Relaxed structures: R-3m TlSbTe2(0001) on R-3m Bi2Te2S(0001)

2 cells of TlSbTe2(0001) on 2 of Bi2Te2S(0001), with [11-20] along [1-210]; the film is strained by −4.3% and −4.3% in the plane and +5.8% along its normal. The learned potential PET-MAD placed the film on the substrate, for up to three pairs of terminations. DFT then relaxed up to 6 Å on each side of the interface, with the rest of the substrate held and the rest of the film rigid, and the same atoms of each slab alone.

The interface (12 Bi, 6 S, 6 Sb, 24 Te and 6 Tl atoms), relaxed in r2SCAN+rVV10:
54
Lattice="4.2592 0 0 0 7.3771 0 0 0 67.2" pbc="T T F"
Te 0.006 0.003 6.676
Te 2.135 3.692 6.676
Bi 2.135 1.235 8.448
Bi 0.005 4.924 8.448
S 0.005 2.462 10.19
S 2.134 6.15 10.19
Bi 0 0 11.914
Bi 2.13 3.689 11.914
Te 2.13 1.23 13.691
Te 0 4.918 13.691
Te 0 2.459 16.871
Te 2.13 6.148 16.871
Bi 0 0 18.648
Bi 2.13 3.689 18.648
S 2.13 1.23 20.378
S 0 4.918 20.378
Bi 0 2.459 22.108
Bi 2.13 6.148 22.108
Te 0 0 23.885
Te 2.13 3.689 23.885
Te 2.13 1.23 27.064
Te 0 4.918 27.064
Bi 0 2.459 28.842
Bi 2.13 6.148 28.842
S 2.127 3.702 30.594
S 4.255 7.347 30.566
Bi 2.124 1.207 32.27
Bi 4.255 4.912 32.346
Te 4.253 2.398 34.07
Te 2.126 6.172 34.118
Tl 2.11 3.643 36.553
Te 2.104 1.073 38.368
Te 4.237 4.987 38.462
Sb 4.234 2.398 40.039
Sb 2.104 6.068 40.402
Te 2.103 3.573 42.007
Te 4.234 0.001 42.058
Tl 2.104 1.171 44.326
Tl 4.233 4.86 44.326
Te 4.232 2.404 46.616
Te 2.102 6.093 46.616
Sb 2.102 3.631 48.428
Sb 4.231 7.32 48.428
Te 2.102 1.172 50.238
Te 4.232 4.861 50.238
Tl 4.233 2.401 52.528
Tl 2.104 6.089 52.528
Te 2.102 3.634 54.818
Te 4.232 7.322 54.818
Sb 2.102 1.226 56.491
Sb 4.235 4.881 56.827
Te 4.233 2.35 58.463
Te 2.105 6.139 58.522
Tl 2.106 3.613 60.494

The strained slab of R-3m TlSbTe2(0001) alone (6 Sb, 12 Te and 6 Tl atoms), relaxed in r2SCAN+rVV10:
24
Lattice="4.2592 0 0 0 7.3771 0 0 0 38.4" pbc="T T F"
Tl 2.095 3.636 7.213
Te 2.094 1.092 9.126
Te 4.224 4.946 9.197
Sb 4.224 2.395 10.797
Sb 2.094 6.058 11.158
Te 2.094 3.564 12.768
Te 4.224 7.37 12.802
Tl 2.096 1.16 15.116
Tl 4.226 4.849 15.116
Te 4.224 2.393 17.406
Te 2.095 6.082 17.406
Sb 2.094 3.62 19.217
Sb 4.224 7.309 19.217
Te 2.095 1.161 21.027
Te 4.225 4.85 21.027
Tl 4.226 2.39 23.317
Tl 2.096 6.078 23.317
Te 2.095 3.623 25.607
Te 4.224 7.312 25.607
Sb 2.095 1.215 27.28
Sb 4.228 4.871 27.616
Te 4.226 2.339 29.253
Te 2.098 6.128 29.311
Tl 2.099 3.602 31.284
